Relaxed crystal structures

ZnMn3O4 (P63mc), relaxed in r2SCAN+U:
{"group": "P6_3mc", "cell": {"a": 6.674, "c": 5.373}, "sites": [["Zn", "2b", "1/3", "2/3", 0], ["Mn", "6c", 0.8325, 0.1675, -0.0002], ["O", "2b", "1/3", "2/3", 0.3675], ["O", "6c", 0.8288, 0.1712, 0.3832]]}

MnFeO2 (Pnma), relaxed in r2SCAN+U:
{"group": "Pnma", "cell": {"a": 6.297, "b": 4.498, "c": 6.932}, "sites": [["Mn", "4c", 0.0751, 0.25, 0.1269], ["Fe", "4c", 0.0939, 0.25, 0.6122], ["O", "4c", 0.4056, 0.25, 0.1166], ["O", "4c", 0.4107, 0.25, 0.6331]]}

NaMn2FeO4 (I-4), relaxed in r2SCAN+U:
{"group": "I-4", "cell": {"a": 4.701, "c": 9.572}, "sites": [["Mn", "2a", 0, 0, 0], ["Fe", "2b", 0, 0, 0.5], ["Mn", "2c", 0, 0.5, 0.25], ["Na", "2d", 0, 0.5, 0.75], ["O", "8g", 0.2436, 0.2837, 0.1107]]}

NaMnFeO3 (C222), relaxed in r2SCAN+U:
{"group": "C222", "cell": {"a": 4.755, "b": 13.27, "c": 5.01}, "sites": [["Mn", "2a", 0, 0, 0], ["Mn", "2c", 0.5, 0, 0.5], ["Fe", "4g", 0, 0.3354, 0], ["Na", "4h", 0, 0.1714, 0.5], ["O", "8l", 0.2788, 0.0822, 0.2284], ["O", "4k", 0.25, 0.25, 0.8158]]}

LiMn2FeO4 (I-4), relaxed in r2SCAN+U:
{"group": "I-4", "cell": {"a": 4.582, "c": 9.199}, "sites": [["Mn", "2a", 0, 0, 0], ["Fe", "2b", 0, 0, 0.5], ["Mn", "2c", 0, 0.5, 0.25], ["Li", "2d", 0, 0.5, 0.75], ["O", "8g", 0.2669, 0.2595, 0.1209]]}

LiMnFeO3 (C222), relaxed in r2SCAN+U:
{"group": "C222", "cell": {"a": 4.563, "b": 13.463, "c": 4.584}, "sites": [["Mn", "2a", 0, 0, 0], ["Mn", "2c", 0.5, 0, 0.5], ["Fe", "4g", 0, 0.3298, 0], ["Li", "4h", 0, 0.1723, 0.5], ["O", "8l", 0.2601, 0.0904, 0.2419], ["O", "4k", 0.25, 0.25, 0.7704]]}

YMnFeO4 (R3m), relaxed in r2SCAN+U:
{"group": "R3m", "cell": {"a": 3.486, "c": 25.746}, "sites": [["Y", "3a", 0, 0, 0], ["Fe", "3a", 0, 0, 0.2178], ["Mn", "3a", 0, 0, 0.7874], ["O", "3a", 0, 0, 0.293], ["O", "3a", 0, 0, 0.7081], ["O", "3a", 0, 0, 0.1416], ["O", "3a", 0, 0, 0.8843]]}
